Relaxed surfaces of CuNi7Si4 (Pm)

Miller indices refer to the conventional cell with roughly a = 5.0 Å, b = 3.8 Å, c = 7.0 Å, beta = 89.8°. A slab's termination, or an adsorbate's site, needn't be the most stable one. Unless it was free, the lattice is the bulk crystal's, which may come from another functional.

A (013) slab with H added as an adsorbate (Cu10HNi70Si40), relaxed in r2SCAN with the first 60 atoms held:
121
Lattice="9.8198 0 0 0.0437 13.2497 0 0 0 22.5849" pbc="T T F"
Si 1.407 0.839 5.951
Si 6.317 0.839 5.951
Ni 0.713 3.081 6.026
Ni 5.623 3.081 6.026
Ni 2.115 5.289 6.023
Ni 7.025 5.289 6.023
Si 0.994 7.485 5.958
Si 5.904 7.485 5.958
Ni 1.627 9.706 6.013
Ni 6.536 9.706 6.013
Si 3.287 3.323 6.059
Si 8.196 3.323 6.059
Cu 4.568 5.482 6.085
Cu 9.478 5.482 6.085
Si 3.912 9.99 6.145
Si 8.822 9.99 6.145
Ni 0.248 11.912 6.054
Ni 5.158 11.912 6.054
Ni 3.967 1.08 6.188
Ni 8.877 1.08 6.188
Ni 3.345 7.714 6.236
Ni 8.255 7.714 6.236
Ni 2.709 12.145 6.296
Ni 7.619 12.145 6.296
Ni 2.224 2.141 7.829
Ni 7.134 2.141 7.829
Ni 0.189 8.757 7.838
Ni 5.099 8.757 7.838
Si 1.064 4.414 7.87
Si 5.973 4.414 7.87
Si 1.441 11.004 7.873
Si 6.351 11.004 7.873
Ni 0.747 0.008 8.026
Ni 5.657 0.008 8.026
Ni 1.663 6.645 8.009
Ni 6.573 6.645 8.009
Si 3.322 0.14 8.151
Si 8.232 0.14 8.151
Ni 3.395 4.55 8.2
Ni 8.304 4.55 8.2
Si 3.935 6.812 8.231
Si 8.845 6.812 8.231
Ni 4.044 11.17 8.224
Ni 8.954 11.17 8.224
Cu 4.667 2.388 8.268
Cu 9.577 2.388 8.268
Ni 2.658 9.05 8.325
Ni 7.568 9.05 8.325
Ni 0.2 5.588 9.794
Ni 5.11 5.588 9.794
Ni 2.272 12.226 9.816
Ni 7.182 12.226 9.816
Si 1.104 1.235 9.896
Si 6.014 1.235 9.896
Ni 1.61 3.456 9.917
Ni 6.52 3.456 9.917
Si 1.426 7.847 9.876
Si 6.336 7.847 9.876
Ni 0.844 10.086 9.925
Ni 5.754 10.086 9.925
Ni 3.365 1.378 10.18
Ni 8.286 1.379 10.189
Ni 4.044 8 10.211
Ni 8.969 8.016 10.227
Si 3.421 10.214 10.177
Si 8.329 10.211 10.173
Cu 9.651 12.485 10.238
Si 3.861 3.655 10.259
Si 8.767 3.66 10.261
Ni 2.661 5.879 10.314
Ni 7.574 5.887 10.311
Cu 4.743 12.484 10.274
Ni 0.189 2.428 11.746
Ni 5.096 2.409 11.746
Ni 2.254 9.058 11.791
Ni 7.178 9.081 11.794
Ni 1.526 0.281 11.879
Ni 6.528 0.311 11.866
Si 1.419 4.66 11.889
Si 6.34 4.661 11.892
Ni 0.84 6.92 11.881
Ni 5.755 6.917 11.871
Si 1.157 11.269 11.926
Si 6.088 11.308 11.967
Ni 3.419 11.479 12.081
Ni 8.372 11.475 12.061
Ni 4.064 4.863 12.153
Ni 8.969 4.873 12.162
Si 8.322 7.101 12.247
Cu 4.747 9.313 12.217
Si 3.8 0.522 12.288
Si 8.81 0.51 12.31
Ni 2.625 2.708 12.27
Ni 7.545 2.717 12.272
Si 3.421 7.096 12.26
Cu 9.668 9.307 12.36
Ni 2.204 5.866 13.743
Ni 5.157 12.569 13.699
Ni 7.11 5.894 13.758
Ni 0.238 12.411 13.77
Si 1.368 1.446 13.926
Si 6.308 1.449 13.937
Ni 0.825 3.701 13.891
Ni 5.753 3.703 13.891
Si 1.226 8.038 13.982
Si 5.967 7.999 14.005
Ni 1.697 10.336 13.98
Ni 6.324 10.282 13.998
Ni 7.578 12.757 14.02
Ni 4.028 1.75 14.142
Ni 3.506 8.441 14.149
Ni 8.212 8.395 14.139
Ni 2.673 12.768 14.097
Ni 8.901 1.759 14.167
Si 3.383 3.926 14.19
Si 8.296 3.959 14.2
Cu 4.66 6.073 14.225
Cu 9.59 6.163 14.197
Si 8.607 10.642 14.233
Si 3.962 10.702 14.25
H 1.435 11.796 14.788

A (013) slab with H added as an adsorbate (Cu10HNi70Si40), relaxed in r2SCAN with the first 60 atoms held:
121
Lattice="9.8198 0 0 0.0437 13.2497 0 0 0 22.5849" pbc="T T F"
Si 3.89 10.7 5.821
Si 8.8 10.7 5.821
Ni 4.027 1.779 5.929
Ni 8.937 1.779 5.929
Si 3.392 3.973 5.884
Si 8.301 3.973 5.884
Cu 4.672 6.15 5.874
Cu 9.582 6.15 5.874
Ni 3.402 8.445 5.959
Ni 8.311 8.445 5.959
Ni 2.695 12.797 6.034
Ni 7.605 12.797 6.034
Si 1.395 1.463 6.141
Si 6.305 1.463 6.141
Si 1.126 8.066 6.097
Si 6.036 8.066 6.097
Ni 1.577 10.356 6.131
Ni 6.487 10.356 6.131
Ni 0.846 3.73 6.191
Ni 5.756 3.73 6.191
Ni 2.203 5.913 6.338
Ni 7.113 5.913 6.338
Ni 0.268 12.54 6.353
Ni 5.178 12.54 6.353
Si 3.862 0.539 7.79
Si 8.772 0.539 7.79
Ni 2.639 2.734 7.802
Ni 7.549 2.734 7.802
Si 3.415 7.118 7.846
Si 8.325 7.118 7.846
Cu 4.749 9.333 7.811
Cu 9.658 9.333 7.811
Ni 4.059 4.893 7.923
Ni 8.969 4.893 7.923
Ni 3.424 11.496 7.987
Ni 8.334 11.496 7.987
Si 1.152 11.316 8.143
Si 6.062 11.316 8.143
Ni 1.593 0.319 8.212
Ni 6.502 0.319 8.212
Si 1.428 4.68 8.196
Si 6.338 4.68 8.196
Ni 0.832 6.936 8.209
Ni 5.742 6.936 8.209
Ni 0.202 2.439 8.326
Ni 5.112 2.439 8.326
Ni 2.256 9.075 8.303
Ni 7.166 9.075 8.303
Si 3.874 3.68 9.811
Si 8.784 3.68 9.811
Ni 2.644 5.899 9.794
Ni 7.554 5.899 9.794
Cu 4.736 12.502 9.829
Cu 9.646 12.502 9.829
Ni 3.384 1.42 9.894
Ni 8.294 1.42 9.894
Ni 4.045 8.054 9.879
Ni 8.954 8.054 9.879
Si 3.415 10.254 9.892
Si 8.325 10.254 9.892
Ni 0.824 10.119 10.139
Si 1.102 1.282 10.18
Si 6.007 1.287 10.174
Ni 1.618 3.506 10.188
Ni 6.53 3.504 10.197
Si 1.43 7.894 10.169
Si 6.34 7.894 10.168
Ni 5.734 10.13 10.156
Ni 0.2 5.597 10.292
Ni 5.113 5.596 10.3
Ni 2.267 12.242 10.274
Ni 7.179 12.232 10.276
Cu 4.663 2.404 11.826
Cu 9.574 2.413 11.816
Ni 2.645 9.07 11.757
Ni 7.558 9.083 11.752
Si 8.224 0.162 11.929
Ni 3.397 4.564 11.887
Ni 8.308 4.571 11.89
Si 3.934 6.816 11.857
Si 8.867 6.831 11.863
Ni 4.005 11.191 11.877
Ni 8.959 11.195 11.858
Ni 5.645 0.039 12.036
Si 3.296 0.147 11.968
Ni 1.656 6.685 12.048
Ni 6.594 6.679 12.045
Ni 0.735 0.03 12.059
Ni 2.221 2.168 12.238
Si 5.966 4.447 12.227
Si 1.058 4.453 12.219
Ni 5.096 8.762 12.213
Si 1.443 11.033 12.176
Si 6.332 11.029 12.212
Ni 7.135 2.161 12.262
Ni 0.187 8.804 12.255
Ni 3.34 7.738 13.836
Ni 8.241 7.743 13.84
Ni 7.617 12.172 13.777
Ni 3.938 1.108 13.909
Ni 8.89 1.104 13.889
Si 3.983 9.985 13.937
Si 8.765 10.014 13.906
Ni 2.691 12.12 13.867
Si 8.188 3.347 14.028
Si 3.269 3.352 14.026
Cu 4.556 5.499 14.015
Cu 9.469 5.514 14.012
Ni 5.16 11.957 14.021
Si 1.43 0.892 14.104
Si 6.301 0.859 14.126
Ni 0.709 3.12 14.056
Ni 5.616 3.1 14.063
Ni 2.108 5.331 14.051
Ni 7.018 5.321 14.056
Si 0.992 7.525 14.111
Si 5.894 7.495 14.105
Ni 6.491 9.718 14.071
Ni 1.677 9.758 14.084
Ni 0.256 11.891 14.071
H 1.538 11.234 14.903

A (013) slab with H added as an adsorbate (Cu10HNi70Si40), relaxed in r2SCAN with the first 60 atoms held:
121
Lattice="9.8198 0 0 0.0437 13.2497 0 0 0 22.5849" pbc="T T F"
Si 3.89 10.7 5.821
Si 8.8 10.7 5.821
Ni 4.027 1.779 5.929
Ni 8.937 1.779 5.929
Si 3.392 3.973 5.884
Si 8.301 3.973 5.884
Cu 4.672 6.15 5.874
Cu 9.582 6.15 5.874
Ni 3.402 8.445 5.959
Ni 8.311 8.445 5.959
Ni 2.695 12.797 6.034
Ni 7.605 12.797 6.034
Si 1.395 1.463 6.141
Si 6.305 1.463 6.141
Si 1.126 8.066 6.097
Si 6.036 8.066 6.097
Ni 1.577 10.356 6.131
Ni 6.487 10.356 6.131
Ni 0.846 3.73 6.191
Ni 5.756 3.73 6.191
Ni 2.203 5.913 6.338
Ni 7.113 5.913 6.338
Ni 0.268 12.54 6.353
Ni 5.178 12.54 6.353
Si 3.862 0.539 7.79
Si 8.772 0.539 7.79
Ni 2.639 2.734 7.802
Ni 7.549 2.734 7.802
Si 3.415 7.118 7.846
Si 8.325 7.118 7.846
Cu 4.749 9.333 7.811
Cu 9.658 9.333 7.811
Ni 4.059 4.893 7.923
Ni 8.969 4.893 7.923
Ni 3.424 11.496 7.987
Ni 8.334 11.496 7.987
Si 1.152 11.316 8.143
Si 6.062 11.316 8.143
Ni 1.593 0.319 8.212
Ni 6.502 0.319 8.212
Si 1.428 4.68 8.196
Si 6.338 4.68 8.196
Ni 0.832 6.936 8.209
Ni 5.742 6.936 8.209
Ni 0.202 2.439 8.326
Ni 5.112 2.439 8.326
Ni 2.256 9.075 8.303
Ni 7.166 9.075 8.303
Si 3.874 3.68 9.811
Si 8.784 3.68 9.811
Ni 2.644 5.899 9.794
Ni 7.554 5.899 9.794
Cu 4.736 12.502 9.829
Cu 9.646 12.502 9.829
Ni 3.384 1.42 9.894
Ni 8.294 1.42 9.894
Ni 4.045 8.054 9.879
Ni 8.954 8.054 9.879
Si 3.415 10.254 9.892
Si 8.325 10.254 9.892
Si 1.102 1.288 10.175
Si 6.013 1.289 10.175
Ni 1.625 3.506 10.196
Ni 6.523 3.513 10.204
Si 1.434 7.9 10.167
Si 6.338 7.895 10.168
Ni 0.834 10.129 10.15
Ni 5.736 10.12 10.161
Ni 0.2 5.587 10.287
Ni 5.111 5.606 10.299
Ni 2.268 12.235 10.275
Ni 7.175 12.233 10.276
Cu 4.67 2.41 11.818
Cu 9.58 2.424 11.82
Ni 2.658 9.052 11.777
Ni 7.556 9.075 11.755
Si 3.318 0.154 11.937
Si 8.226 0.161 11.936
Ni 3.419 4.575 11.896
Ni 8.295 4.571 11.885
Si 3.917 6.832 11.852
Si 8.871 6.821 11.856
Ni 4.037 11.181 11.861
Ni 8.946 11.192 11.857
Ni 0.74 0.04 12.039
Ni 5.65 0.035 12.041
Ni 1.638 6.673 12.036
Ni 6.603 6.689 12.038
Si 1.083 4.443 12.238
Si 5.941 4.47 12.238
Ni 0.183 8.803 12.215
Si 1.439 11.03 12.208
Si 6.345 11.027 12.216
Ni 2.23 2.161 12.255
Ni 7.135 2.162 12.256
Ni 5.09 8.757 12.268
Ni 8.289 7.754 13.842
Ni 2.709 12.162 13.792
Ni 7.618 12.172 13.79
Ni 3.963 1.107 13.896
Ni 8.878 1.113 13.893
Ni 3.348 7.712 13.906
Si 3.908 10.012 13.942
Si 8.826 10.029 13.934
Si 3.276 3.351 14.031
Si 8.204 3.355 14.015
Ni 7.025 5.332 14.047
Cu 9.481 5.499 13.989
Ni 5.156 11.941 14.022
Ni 0.25 11.951 14.02
Si 1.407 0.859 14.122
Si 6.311 0.862 14.122
Ni 0.736 3.104 14.072
Ni 5.626 3.109 14.059
Ni 2.127 5.365 14.102
Si 0.95 7.531 14.075
Si 5.969 7.502 14.099
Ni 1.616 9.732 14.07
Ni 6.542 9.733 14.078
Cu 4.588 5.478 14.163
H 3.272 6.344 14.874
